Relaxed structures: Pnma AlO2H(100) on Pm-3m BaSnO3(100)

4 cells of AlO2H(100) on 3 of BaSnO3(100), with [010] along [011]; the film is strained by +2.9% and +0.3% in the plane and −0.6% along its normal. The learned potential PET-MAD placed the film on the substrate, for up to three pairs of terminations. DFT then relaxed up to 6 Å on each side of the interface, with the rest of the substrate held and the rest of the film rigid, and the same atoms of each slab alone.

The interface (32 Al, 15 Ba, 32 H, 109 O and 15 Sn atoms), relaxed in r2SCAN+rVV10:
203
Lattice="4.1233 4.1233 0 -8.2465 4.1233 0 0 0 51.84" pbc="T T F"
O -2.065 2.06 6.683
O 2.059 2.06 6.683
O -2.065 6.183 6.683
Ba -8.245 4.122 6.807
Ba -4.122 4.122 6.807
Ba 0.001 4.122 6.807
Sn -2.063 2.059 8.722
O 0 2.06 8.743
Sn 2.06 2.059 8.722
O -6.184 4.122 8.744
O -2.061 4.122 8.744
O 2.062 4.122 8.744
O -4.123 6.183 8.743
Sn -2.063 6.183 8.722
O 0 6.183 8.743
O -2.063 2.062 10.793
O 2.061 2.062 10.793
Ba -4.126 4.12 10.822
Ba -0.002 4.12 10.822
Ba 4.121 4.12 10.822
O -2.063 6.185 10.793
O -4.123 2.062 12.856
Sn -2.062 2.062 12.856
O 0 2.062 12.856
Sn 2.062 2.062 12.856
O -6.185 4.123 12.856
O -2.062 4.123 12.856
O 2.062 4.123 12.856
O -4.123 6.185 12.856
Sn -2.062 6.185 12.856
Ba 0 0 14.918
O -2.062 2.062 14.918
O 2.062 2.062 14.918
Ba -4.123 4.123 14.918
Ba 0 4.123 14.918
O -2.062 6.185 14.918
O -4.123 2.062 16.979
Sn -2.062 2.062 16.979
O 0 2.062 16.979
Sn 2.062 2.062 16.979
O -6.185 4.123 16.979
O -2.062 4.123 16.979
O 2.062 4.123 16.979
O -4.123 6.185 16.979
Sn -2.062 6.185 16.979
Ba 0 0 19.041
O -2.062 2.062 19.041
O 2.062 2.062 19.041
Ba -4.123 4.123 19.041
Ba 0 4.123 19.041
O -2.062 6.185 19.041
O 0.026 2.046 21.095
Sn -2.056 2.057 21.078
O -6.185 4.128 21.062
O -2.065 4.136 21.127
O 2.078 4.098 21.095
Sn -6.171 6.171 21.091
O -4.128 6.186 21.062
Sn -2.075 6.198 21.128
O -0.012 6.19 21.127
O -1.987 1.989 23.067
Ba -4.107 4.107 23.14
Ba -0.021 0.022 23.172
Ba 0.029 4.095 23.167
O -6.056 6.058 23.243
O -2.254 6.377 23.23
O -4.118 2.059 24.846
O -2.058 4.12 24.846
O -0.016 2.027 25.145
Sn -2.081 2.083 25.076
O 2.097 4.141 25.144
Sn -1.999 6.125 25.299
Sn -6.173 6.174 25.267
O -6.097 4.072 25.847
O -4.067 6.101 25.854
H -0.319 0.323 26.448
H -3.574 3.578 26.657
O -2.952 2.957 27.087
O 1.905 2.216 27.297
O -1.202 5.331 27.275
O -0.089 0.09 27.355
H 1.227 2.893 27.597
H -1.829 5.962 27.805
Al -6.615 4.521 27.984
Al -4.52 6.614 27.978
Al -1.506 3.558 28.226
Al 0.571 5.634 28.226
O 0.308 3.821 28.53
O -4.844 4.844 28.524
O -2.737 6.86 28.564
O -1.793 1.799 28.694
O 0.862 1.217 29.548
O 2.907 3.261 29.546
O -4.364 2.303 29.586
O -2.299 4.37 29.586
Al -0.907 0.907 30.005
Al -4.095 4.1 30.026
Al 1.147 2.978 30.063
Al -2.016 6.146 30.107
H -6.523 4.476 30.545
H -4.464 6.53 30.541
H -1.342 3.396 30.638
H 0.73 5.469 30.638
O -0.649 2.747 30.901
O -5.859 3.803 30.901
O 1.378 4.775 30.901
O -3.793 5.866 30.899
O -0.5 0.497 31.898
O 1.562 2.559 31.898
O -3.592 3.59 31.898
O -1.531 5.651 31.898
H -2.917 2.945 32.232
H -0.856 5.007 32.232
H -6.01 6.038 32.232
H -3.948 8.099 32.232
Al -0.223 2.296 32.742
Al -5.377 3.327 32.742
Al 1.838 4.357 32.742
Al -3.316 5.388 32.742
O -1.998 2.01 33.263
O 0.063 4.072 33.263
O -5.091 5.103 33.263
O -3.029 7.165 33.263
O 0.583 1.498 34.21
O -4.571 2.529 34.21
O 2.644 3.56 34.21
O -2.51 4.59 34.21
Al -2.797 2.814 34.731
Al -0.735 4.875 34.731
Al -5.889 5.906 34.731
Al -3.828 7.968 34.731
H -0.335 2.433 35.24
H -5.489 3.463 35.24
H 1.727 4.494 35.24
H -3.427 5.525 35.24
O -1.012 3.074 35.576
O -6.166 4.104 35.576
O 1.05 5.135 35.576
O -4.104 6.166 35.576
O -0.16 0.178 36.556
O 1.902 2.24 36.556
O -3.252 3.271 36.556
O -1.19 5.332 36.556
H -0.836 0.82 36.89
H 1.226 2.882 36.89
H -3.928 3.913 36.89
H -1.867 5.974 36.89
Al -1.467 3.532 37.402
Al -6.621 4.562 37.402
Al 0.595 5.593 37.402
Al -4.559 6.624 37.402
O -1.755 1.757 37.923
O 0.307 3.819 37.923
O -4.848 4.85 37.923
O -2.786 6.912 37.923
O 0.825 1.244 38.868
O -4.329 2.275 38.868
O 2.887 3.306 38.868
O -2.267 4.336 38.868
Al -0.949 0.956 39.389
Al 1.113 3.018 39.389
Al -4.042 4.048 39.389
Al -1.98 6.11 39.389
H -1.344 3.403 39.898
H -6.498 4.434 39.898
H 0.717 5.465 39.898
H -4.437 6.495 39.898
O -0.672 2.759 40.235
O -5.826 3.79 40.235
O 1.39 4.821 40.235
O -3.764 5.852 40.235
O -0.49 0.503 41.223
O 1.572 2.564 41.223
O -3.582 3.595 41.223
O -1.521 5.657 41.223
H -2.91 2.929 41.524
H -0.849 4.99 41.524
H -6.003 6.021 41.524
H -3.941 8.083 41.524
Al -0.215 2.291 42.088
Al -5.369 3.322 42.088
Al 1.847 4.352 42.088
Al -3.307 5.383 42.088
O -1.991 2.007 42.562
O 0.07 4.069 42.562
O -5.084 5.099 42.562
O -3.022 7.161 42.562
O 0.559 1.518 43.555
O -4.595 2.548 43.555
O 2.621 3.579 43.555
O -2.533 4.61 43.555
Al -2.779 2.796 43.973
Al -0.717 4.857 43.973
Al -5.871 5.888 43.973
Al -3.81 7.95 43.973
O -1.243 3.321 45
O -6.397 4.351 45
O 0.818 5.382 45
O -4.336 6.413 45
H -0.571 2.652 45.17
H -5.725 3.682 45.17
H 1.491 4.713 45.17
H -3.663 5.744 45.17

The strained slab of Pnma AlO2H(100) alone (32 Al, 32 H and 64 O atoms), relaxed in r2SCAN+rVV10:
128
Lattice="4.1233 4.1233 0 -8.2465 4.1233 0 0 0 32" pbc="T T F"
H -0.513 0.516 6.802
H -3.607 3.609 6.801
O -2.973 2.976 7.149
H 1.42 2.705 7.209
O -0.989 5.116 7.218
H -1.675 5.801 7.21
O -6.141 6.144 7.208
O -4.005 8.131 7.157
Al -1.476 3.54 8.203
Al -6.626 4.575 8.203
Al 0.586 5.604 8.205
Al -4.573 6.63 8.204
O 0.347 3.781 8.611
O -4.819 4.823 8.63
O -2.758 6.884 8.644
O -1.736 1.74 8.658
O 0.827 1.235 9.617
O -4.328 2.27 9.62
O 2.889 3.301 9.617
O -2.266 4.332 9.617
Al -0.947 0.952 10.094
Al 1.115 3.012 10.096
Al -4.039 4.044 10.089
Al -1.978 6.105 10.101
H -1.345 3.41 10.673
H -6.496 4.44 10.672
H 0.721 5.473 10.671
H -4.434 6.504 10.671
O -0.668 2.743 10.962
O -5.823 3.77 10.96
O 1.387 4.796 10.961
O -3.764 5.831 10.961
O -0.485 0.484 11.948
O 1.577 2.545 11.948
O -3.577 3.576 11.948
O -1.516 5.638 11.948
H -2.902 2.932 12.281
H -0.841 4.994 12.281
H -5.995 6.024 12.281
H -3.933 8.086 12.281
Al -0.208 2.282 12.791
Al -5.362 3.313 12.791
Al 1.853 4.344 12.791
Al -3.301 5.375 12.791
O -1.983 1.997 13.312
O 0.078 4.059 13.312
O -5.076 5.09 13.312
O -3.014 7.151 13.312
O 0.598 1.485 14.26
O -4.556 2.515 14.26
O 2.659 3.546 14.26
O -2.495 4.577 14.26
Al -2.782 2.8 14.781
Al -0.72 4.862 14.781
Al -5.874 5.893 14.781
Al -3.813 7.955 14.781
H -0.32 2.419 15.29
H -5.474 3.45 15.29
H 1.742 4.481 15.29
H -3.412 5.512 15.29
O -0.997 3.06 15.625
O -6.151 4.091 15.625
O 1.065 5.122 15.625
O -4.089 6.153 15.625
O -0.145 0.165 16.606
O 1.917 2.227 16.606
O -3.237 3.257 16.606
O -1.175 5.319 16.606
H -0.821 0.807 16.94
H 1.241 2.869 16.94
H -3.913 3.899 16.94
H -1.852 5.961 16.94
Al -1.452 3.518 17.452
Al -6.606 4.549 17.452
Al 0.61 5.58 17.452
Al -4.544 6.611 17.452
O -1.74 1.744 17.972
O 0.322 3.806 17.972
O -4.832 4.837 17.972
O -2.771 6.898 17.972
O 0.84 1.231 18.918
O -4.314 2.261 18.918
O 2.902 3.292 18.918
O -2.252 4.323 18.918
Al -0.934 0.943 19.438
Al 1.127 3.004 19.438
Al -4.027 4.035 19.438
Al -1.965 6.097 19.438
H -1.329 3.389 19.947
H -6.483 4.42 19.947
H 0.732 5.451 19.947
H -4.422 6.482 19.947
O -0.657 2.746 20.285
O -5.811 3.777 20.285
O 1.405 4.808 20.285
O -3.749 5.838 20.285
O -0.475 0.489 21.272
O 1.587 2.551 21.272
O -3.567 3.582 21.272
O -1.506 5.643 21.272
H -2.895 2.915 21.573
H -0.834 4.977 21.573
H -5.988 6.008 21.573
H -3.926 8.069 21.573
Al -0.2 2.277 22.138
Al -5.354 3.308 22.138
Al 1.862 4.339 22.138
Al -3.292 5.37 22.138
O -1.976 1.994 22.612
O 0.085 4.055 22.612
O -5.069 5.086 22.612
O -3.007 7.148 22.612
O 0.574 1.504 23.604
O -4.58 2.535 23.604
O 2.636 3.566 23.604
O -2.518 4.597 23.604
Al -2.764 2.782 24.023
Al -0.702 4.844 24.023
Al -5.856 5.875 24.023
Al -3.795 7.936 24.023
O -1.228 3.307 25.049
O -6.383 4.338 25.049
O 0.833 5.369 25.049
O -4.321 6.4 25.049
H -0.556 2.638 25.22
H -5.71 3.669 25.22
H 1.506 4.7 25.22
H -3.648 5.731 25.22

The interface (32 Al, 15 Ba, 32 H, 109 O and 15 Sn atoms), relaxed in r2SCAN+rVV10:
203
Lattice="4.1233 4.1233 0 -8.2465 4.1233 0 0 0 53.76" pbc="T T F"
Sn -2.063 2.06 7.416
O -0.001 2.059 7.397
Sn 2.06 2.06 7.416
O -6.182 4.122 7.397
O -2.059 4.122 7.397
O 2.064 4.122 7.397
O -4.124 6.182 7.397
Sn -2.063 6.184 7.416
O -0.001 6.182 7.397
O -2.062 2.061 9.442
O 2.062 2.061 9.442
Ba -4.125 4.12 9.388
Ba -0.002 4.12 9.388
O -2.062 6.184 9.442
Ba -4.125 8.243 9.388
O -4.123 2.061 11.498
Sn -2.061 2.06 11.504
O 0.001 2.061 11.498
O -6.183 4.122 11.498
O -2.059 4.122 11.498
O 2.064 4.122 11.498
Sn -6.184 6.183 11.504
O -4.122 6.184 11.498
Sn -2.061 6.183 11.504
Ba 0 0 13.558
O -2.062 2.062 13.558
O 2.062 2.062 13.558
Ba -4.123 4.123 13.558
Ba 0 4.123 13.558
O -2.062 6.185 13.558
O -4.123 2.062 15.62
Sn -2.062 2.062 15.62
O 0 2.062 15.62
Sn 2.062 2.062 15.62
O -6.185 4.123 15.62
O -2.062 4.123 15.62
O 2.062 4.123 15.62
O -4.123 6.185 15.62
Sn -2.062 6.185 15.62
Ba 0 0 17.682
O -2.062 2.062 17.682
O 2.062 2.062 17.682
Ba -4.123 4.123 17.682
Ba 0 4.123 17.682
O -2.062 6.185 17.682
O -4.123 2.062 19.743
Sn -2.062 2.062 19.743
O 0 2.062 19.743
Sn 2.062 2.062 19.743
O -6.185 4.123 19.743
O -2.062 4.123 19.743
O 2.062 4.123 19.743
O -4.123 6.185 19.743
Sn -2.062 6.185 19.743
O -2.101 2.102 21.796
O 2.043 2.076 21.782
Ba -4.126 4.128 21.817
Ba -0.01 4.135 21.785
O -2.014 6.146 21.826
Ba -4.114 8.24 21.788
Sn -2.07 2.075 23.848
O -0.024 2.074 23.825
Sn 2.062 2.065 23.82
O -6.179 4.128 23.802
O 2.055 4.153 23.817
O -4.125 6.189 23.786
Sn -2.063 6.185 23.919
O -4.105 2.06 23.991
O -2.054 4.109 23.974
O 2.043 2.115 25.817
Ba -4.089 8.206 25.777
Ba 0.051 4.077 25.854
O -2.15 6.266 25.942
O -1.885 1.93 25.977
Ba -4.218 4.193 26.055
H -2.357 2.289 26.8
H 1.956 2.017 27.292
H -1.625 5.595 27.61
O -3.094 2.878 28.136
O -1.089 5.009 28.188
O -6.166 5.938 28.272
O 3.887 4.13 28.421
H -0.904 0.678 28.715
Al -1.705 3.493 29.287
Al 0.418 5.618 29.294
Al -6.793 4.538 29.414
Al -4.762 6.577 29.414
O -1.896 1.686 29.823
O 0.104 3.805 29.776
O -2.962 6.865 29.778
O -5.035 4.82 29.921
O -2.459 4.299 30.726
O -0.391 6.371 30.729
O 0.625 1.227 30.774
O 2.679 3.277 30.779
Al 0.897 3.009 31.226
Al -2.16 6.068 31.23
Al -1.141 0.923 31.286
Al -4.211 3.999 31.271
H -1.533 3.379 31.809
H 0.528 5.441 31.813
H -6.662 4.413 31.855
H -4.624 6.455 31.857
O -0.865 2.716 32.123
O -6.014 3.72 32.134
O 1.191 4.773 32.125
O -3.933 5.805 32.134
O -0.672 0.454 33.109
O 1.39 2.515 33.109
O -3.764 3.546 33.109
O -1.703 5.607 33.109
H -3.089 2.902 33.442
H -1.028 4.963 33.442
H -6.182 5.994 33.442
H -4.12 8.056 33.442
Al -0.395 2.252 33.952
Al -5.549 3.283 33.952
Al 1.667 4.314 33.952
Al -3.487 5.345 33.952
O -2.17 1.967 34.473
O -0.108 4.029 34.473
O -5.263 5.059 34.473
O -3.201 7.121 34.473
O 0.411 1.454 35.421
O -4.743 2.485 35.421
O 2.473 3.516 35.421
O -2.681 4.547 35.421
Al -2.969 2.77 35.942
Al -0.907 4.832 35.942
Al -6.061 5.863 35.942
Al -3.999 7.924 35.942
H -0.507 2.389 36.45
H -5.661 3.42 36.45
H 1.555 4.45 36.45
H -3.599 5.481 36.45
O -1.183 3.03 36.786
O -6.338 4.061 36.786
O 0.878 5.092 36.786
O -4.276 6.122 36.786
O 1.73 2.196 37.767
O -3.424 3.227 37.767
O 3.792 4.258 37.767
O -1.362 5.289 37.767
H -1.008 0.777 38.101
H 1.054 2.838 38.101
H -4.1 3.869 38.101
H -2.039 5.931 38.101
Al -1.638 3.488 38.613
Al -6.792 4.519 38.613
Al 0.423 5.55 38.613
Al -4.731 6.58 38.613
O -1.927 1.714 39.133
O 0.135 3.775 39.133
O -5.019 4.806 39.133
O -2.958 6.868 39.133
O 0.653 1.2 40.079
O 2.715 3.262 40.079
O -2.439 4.293 40.079
O -0.377 6.354 40.079
Al -1.121 0.912 40.599
Al 0.941 2.974 40.599
Al -4.213 4.005 40.599
Al -2.152 6.066 40.599
H -1.516 3.359 41.108
H -6.67 4.39 41.108
H 0.546 5.421 41.108
H -4.608 6.452 41.108
O -0.843 2.716 41.445
O -5.997 3.747 41.445
O 1.218 4.777 41.445
O -3.936 5.808 41.445
O -0.661 0.459 42.433
O 1.4 2.521 42.433
O -3.754 3.551 42.433
O -1.692 5.613 42.433
H -3.082 2.885 42.734
H -1.02 4.947 42.734
H -6.174 5.977 42.734
H -4.113 8.039 42.734
Al -0.387 2.247 43.299
Al -5.541 3.278 43.299
Al 1.675 4.309 43.299
Al -3.479 5.34 43.299
O -2.163 1.963 43.773
O -0.101 4.025 43.773
O -5.256 5.056 43.773
O -3.194 7.117 43.773
O 0.387 1.474 44.765
O -4.767 2.505 44.765
O 2.449 3.535 44.765
O -2.705 4.566 44.765
Al -2.951 2.752 45.184
Al -0.889 4.814 45.184
Al -6.043 5.844 45.184
Al -3.981 7.906 45.184
O -1.415 3.277 46.21
O -6.569 4.308 46.21
O 0.647 5.339 46.21
O -4.508 6.37 46.21
H -0.742 2.608 46.381
H -5.896 3.639 46.381
H 1.319 4.67 46.381
H -3.835 5.7 46.381
